Relaxed structures from a DFT study of PF3 adsorbed on Co(0001)

They can include metastable forms and reference structures, such as a clean host or a free molecule. Learned potentials proposed many of the starting structures, and made any amorphous part.

A slab (Co64F3P, net moment 103.3 μB), relaxed in rev-vdW-DF2 with the first 32 atoms held:
68
Lattice="9.913 0 0 -4.9565 8.5849 0 0 0 22.5" pbc="T T F"
Co 0 1.431 6
Co 2.478 1.431 6
Co 4.957 1.431 6
Co 7.435 1.431 6
Co -1.239 3.577 6
Co 1.239 3.577 6
Co 3.717 3.577 6
Co 6.196 3.577 6
Co -2.478 5.723 6
Co 0 5.723 6
Co 2.478 5.723 6
Co 4.957 5.723 6
Co -3.717 7.87 6
Co -1.239 7.87 6
Co 1.239 7.87 6
Co 3.717 7.87 6
Co 1.239 0.715 8.001
Co 3.717 0.715 8.001
Co 6.196 0.715 8.001
Co 8.674 0.715 8.001
Co 0 2.862 8.001
Co 2.478 2.862 8.001
Co 4.957 2.862 8.001
Co 7.435 2.862 8.001
Co -1.239 5.008 8.001
Co 1.239 5.008 8.001
Co 3.717 5.008 8.001
Co 6.196 5.008 8.001
Co -2.478 7.154 8.001
Co 0 7.154 8.001
Co 2.478 7.154 8.001
Co 4.957 7.154 8.001
Co 0.008 1.426 10.037
Co 2.486 1.426 10.036
Co 4.965 1.437 10.043
Co 7.445 1.425 10.035
Co -1.232 3.572 10.04
Co 1.249 3.573 10.041
Co 3.734 3.568 10.043
Co 6.195 3.567 10.043
Co -2.472 5.718 10.041
Co 0.007 5.719 10.042
Co 2.487 5.717 10.041
Co 4.965 5.72 10.036
Co -3.71 7.865 10.038
Co -1.231 7.867 10.041
Co 1.247 7.866 10.04
Co 3.726 7.865 10.037
Co 1.243 0.712 11.976
Co 3.716 0.705 11.975
Co 6.208 0.704 11.974
Co 8.681 0.711 11.977
Co 0.005 2.857 11.979
Co 2.473 2.858 11.974
Co 7.45 2.857 11.974
Co -1.233 5.005 11.98
Co 1.243 5.006 11.982
Co 3.718 5.015 11.975
Co 6.204 5.014 11.975
Co -2.475 7.152 11.979
Co 0.005 7.15 11.98
Co 2.485 7.152 11.979
Co 4.962 7.153 11.976
Co 4.961 2.859 12.086
P 4.962 2.851 14.146
F 4.966 1.478 14.941
F 3.772 3.529 14.946
F 6.145 3.537 14.95

A slab (Co64F3P, net moment 103.3 μB), relaxed in rev-vdW-DF2 with the first 32 atoms held:
68
Lattice="9.913 0 0 -4.9565 8.5849 0 0 0 22.5" pbc="T T F"
Co 0 1.431 6
Co 2.478 1.431 6
Co 4.957 1.431 6
Co 7.435 1.431 6
Co -1.239 3.577 6
Co 1.239 3.577 6
Co 3.717 3.577 6
Co 6.196 3.577 6
Co -2.478 5.723 6
Co 0 5.723 6
Co 2.478 5.723 6
Co 4.957 5.723 6
Co -3.717 7.87 6
Co -1.239 7.87 6
Co 1.239 7.87 6
Co 3.717 7.87 6
Co 1.239 0.715 8.001
Co 3.717 0.715 8.001
Co 6.196 0.715 8.001
Co 8.674 0.715 8.001
Co 0 2.862 8.001
Co 2.478 2.862 8.001
Co 4.957 2.862 8.001
Co 7.435 2.862 8.001
Co -1.239 5.008 8.001
Co 1.239 5.008 8.001
Co 3.717 5.008 8.001
Co 6.196 5.008 8.001
Co -2.478 7.154 8.001
Co 0 7.154 8.001
Co 2.478 7.154 8.001
Co 4.957 7.154 8.001
Co 0.008 1.427 10.04
Co 2.487 1.426 10.037
Co 4.964 1.426 10.037
Co 7.443 1.428 10.042
Co -1.231 3.583 10.045
Co 1.249 3.571 10.035
Co 3.726 3.572 10.037
Co 6.203 3.572 10.036
Co -2.461 5.713 10.045
Co -0.001 5.713 10.045
Co 2.485 5.718 10.041
Co 4.967 5.719 10.042
Co -3.708 7.863 10.043
Co -1.231 7.865 10.036
Co 1.246 7.863 10.041
Co 3.725 7.865 10.042
Co 1.246 0.715 11.979
Co 3.723 0.713 11.975
Co 6.198 0.711 11.979
Co 8.68 0.71 11.982
Co 0.011 2.849 11.975
Co 7.436 2.849 11.976
Co 2.486 2.857 11.975
Co 4.962 2.858 11.975
Co 1.256 5.004 11.975
Co 3.725 5.002 11.98
Co 6.192 5.005 11.975
Co -2.479 7.16 11.976
Co 0.01 7.158 11.976
Co 2.485 7.152 11.982
Co 4.96 7.151 11.983
Co -1.234 5.004 12.09
P -1.229 5.002 14.152
F -1.99 3.863 14.953
F 0.138 4.913 14.951
F -1.836 6.229 14.953

A slab (Co64F3P, net moment 103.3 μB), relaxed in rev-vdW-DF2 with the first 32 atoms held:
68
Lattice="9.913 0 0 -4.9565 8.5849 0 0 0 22.5" pbc="T T F"
Co 0 1.431 6
Co 2.478 1.431 6
Co 4.957 1.431 6
Co 7.435 1.431 6
Co -1.239 3.577 6
Co 1.239 3.577 6
Co 3.717 3.577 6
Co 6.196 3.577 6
Co -2.478 5.723 6
Co 0 5.723 6
Co 2.478 5.723 6
Co 4.957 5.723 6
Co -3.717 7.87 6
Co -1.239 7.87 6
Co 1.239 7.87 6
Co 3.717 7.87 6
Co 1.239 0.715 8.001
Co 3.717 0.715 8.001
Co 6.196 0.715 8.001
Co 8.674 0.715 8.001
Co 0 2.862 8.001
Co 2.478 2.862 8.001
Co 4.957 2.862 8.001
Co 7.435 2.862 8.001
Co -1.239 5.008 8.001
Co 1.239 5.008 8.001
Co 3.717 5.008 8.001
Co 6.196 5.008 8.001
Co -2.478 7.154 8.001
Co 0 7.154 8.001
Co 2.478 7.154 8.001
Co 4.957 7.154 8.001
Co 0.008 1.427 10.036
Co 2.485 1.425 10.041
Co 4.964 1.427 10.042
Co 7.443 1.425 10.043
Co -1.231 3.573 10.037
Co 1.247 3.572 10.037
Co 3.725 3.575 10.042
Co 6.203 3.573 10.04
Co -2.469 5.718 10.034
Co 0.008 5.718 10.037
Co 2.485 5.718 10.036
Co 4.964 5.729 10.043
Co -3.718 7.86 10.043
Co -1.232 7.865 10.041
Co 1.249 7.866 10.042
Co 3.734 7.86 10.044
Co 1.249 0.721 11.975
Co 3.723 0.714 11.982
Co 6.199 0.713 11.983
Co 8.672 0.722 11.975
Co 0.005 2.86 11.975
Co 2.48 2.858 11.98
Co 4.962 2.857 11.982
Co 7.441 2.862 11.98
Co -1.232 5.004 11.975
Co 1.243 5.005 11.975
Co 3.718 4.996 11.976
Co 6.206 4.997 11.974
Co 0.007 7.149 11.98
Co -2.462 7.152 11.975
Co 2.473 7.151 11.974
Co 4.961 7.151 12.085
P 4.967 7.15 14.144
F 4.213 6.008 14.946
F -3.577 7.067 14.941
F 4.357 8.376 14.945

A slab (Co64F3P, net moment 103.3 μB), relaxed in rev-vdW-DF2 with the first 32 atoms held:
68
Lattice="9.913 0 0 -4.9565 8.5849 0 0 0 22.5" pbc="T T F"
Co 0 1.431 6
Co 2.478 1.431 6
Co 4.957 1.431 6
Co 7.435 1.431 6
Co -1.239 3.577 6
Co 1.239 3.577 6
Co 3.717 3.577 6
Co 6.196 3.577 6
Co -2.478 5.723 6
Co 0 5.723 6
Co 2.478 5.723 6
Co 4.957 5.723 6
Co -3.717 7.87 6
Co -1.239 7.87 6
Co 1.239 7.87 6
Co 3.717 7.87 6
Co 1.239 0.715 8.001
Co 3.717 0.715 8.001
Co 6.196 0.715 8.001
Co 8.674 0.715 8.001
Co 0 2.862 8.001
Co 2.478 2.862 8.001
Co 4.957 2.862 8.001
Co 7.435 2.862 8.001
Co -1.239 5.008 8.001
Co 1.239 5.008 8.001
Co 3.717 5.008 8.001
Co 6.196 5.008 8.001
Co -2.478 7.154 8.001
Co 0 7.154 8.001
Co 2.478 7.154 8.001
Co 4.957 7.154 8.001
Co -0.001 1.421 10.043
Co 2.485 1.427 10.04
Co 4.966 1.427 10.043
Co 7.451 1.421 10.044
Co -1.231 3.573 10.036
Co 1.245 3.572 10.042
Co 3.725 3.573 10.042
Co 6.204 3.57 10.041
Co -2.47 5.719 10.037
Co 0.008 5.719 10.037
Co 2.486 5.721 10.041
Co 4.964 5.72 10.041
Co -3.708 7.864 10.034
Co -1.231 7.864 10.037
Co 1.246 7.864 10.036
Co 3.726 7.875 10.043
Co 1.254 0.712 11.974
Co 3.72 0.71 11.98
Co 6.19 0.714 11.976
Co 0.011 2.867 11.976
Co 2.485 2.859 11.982
Co 4.96 2.86 11.983
Co 7.435 2.867 11.974
Co -1.234 5.006 11.975
Co 1.244 5.008 11.98
Co 3.722 5.003 11.982
Co 6.204 5.004 11.98
Co 2.478 7.144 11.975
Co 4.967 7.142 11.975
Co -2.471 7.15 11.975
Co 0.004 7.151 11.975
Co 8.679 0.713 12.085
P 8.685 0.71 14.144
F 7.317 0.694 14.947
F -0.555 1.904 14.944
F 4.43 8.116 14.941

A slab (Co64F3P, net moment 103.3 μB), relaxed in rev-vdW-DF2 with the first 32 atoms held:
68
Lattice="9.913 0 0 -4.9565 8.5849 0 0 0 22.5" pbc="T T F"
Co 0 1.431 6
Co 2.478 1.431 6
Co 4.957 1.431 6
Co 7.435 1.431 6
Co -1.239 3.577 6
Co 1.239 3.577 6
Co 3.717 3.577 6
Co 6.196 3.577 6
Co -2.478 5.723 6
Co 0 5.723 6
Co 2.478 5.723 6
Co 4.957 5.723 6
Co -3.717 7.87 6
Co -1.239 7.87 6
Co 1.239 7.87 6
Co 3.717 7.87 6
Co 1.239 0.715 8.001
Co 3.717 0.715 8.001
Co 6.196 0.715 8.001
Co 8.674 0.715 8.001
Co 0 2.862 8.001
Co 2.478 2.862 8.001
Co 4.957 2.862 8.001
Co 7.435 2.862 8.001
Co -1.239 5.008 8.001
Co 1.239 5.008 8.001
Co 3.717 5.008 8.001
Co 6.196 5.008 8.001
Co -2.478 7.154 8.001
Co 0 7.154 8.001
Co 2.478 7.154 8.001
Co 4.957 7.154 8.001
Co 0.007 1.426 10.04
Co 2.488 1.427 10.042
Co 4.973 1.421 10.044
Co 7.434 1.421 10.043
Co -1.233 3.572 10.042
Co 1.246 3.573 10.042
Co 3.726 3.571 10.041
Co 6.204 3.573 10.036
Co -2.47 5.719 10.037
Co 0.008 5.721 10.041
Co 2.486 5.72 10.041
Co 4.965 5.719 10.037
Co -3.709 7.864 10.037
Co -1.232 7.864 10.036
Co 1.247 7.875 10.043
Co 3.727 7.864 10.035
Co 1.242 0.71 11.98
Co 3.711 0.713 11.975
Co 8.689 0.711 11.974
Co 0.007 2.859 11.982
Co 2.482 2.86 11.983
Co 4.957 2.868 11.974
Co 7.445 2.868 11.976
Co -1.235 5.008 11.98
Co 1.244 5.003 11.982
Co 3.725 5.004 11.98
Co 6.201 5.006 11.975
Co 0 7.144 11.975
Co 2.489 7.142 11.975
Co -2.474 7.151 11.975
Co 4.963 7.15 11.976
Co 6.2 0.713 12.085
P 6.204 0.709 14.144
F 4.837 0.797 14.944
F 6.966 1.846 14.946
F 1.854 8.064 14.941
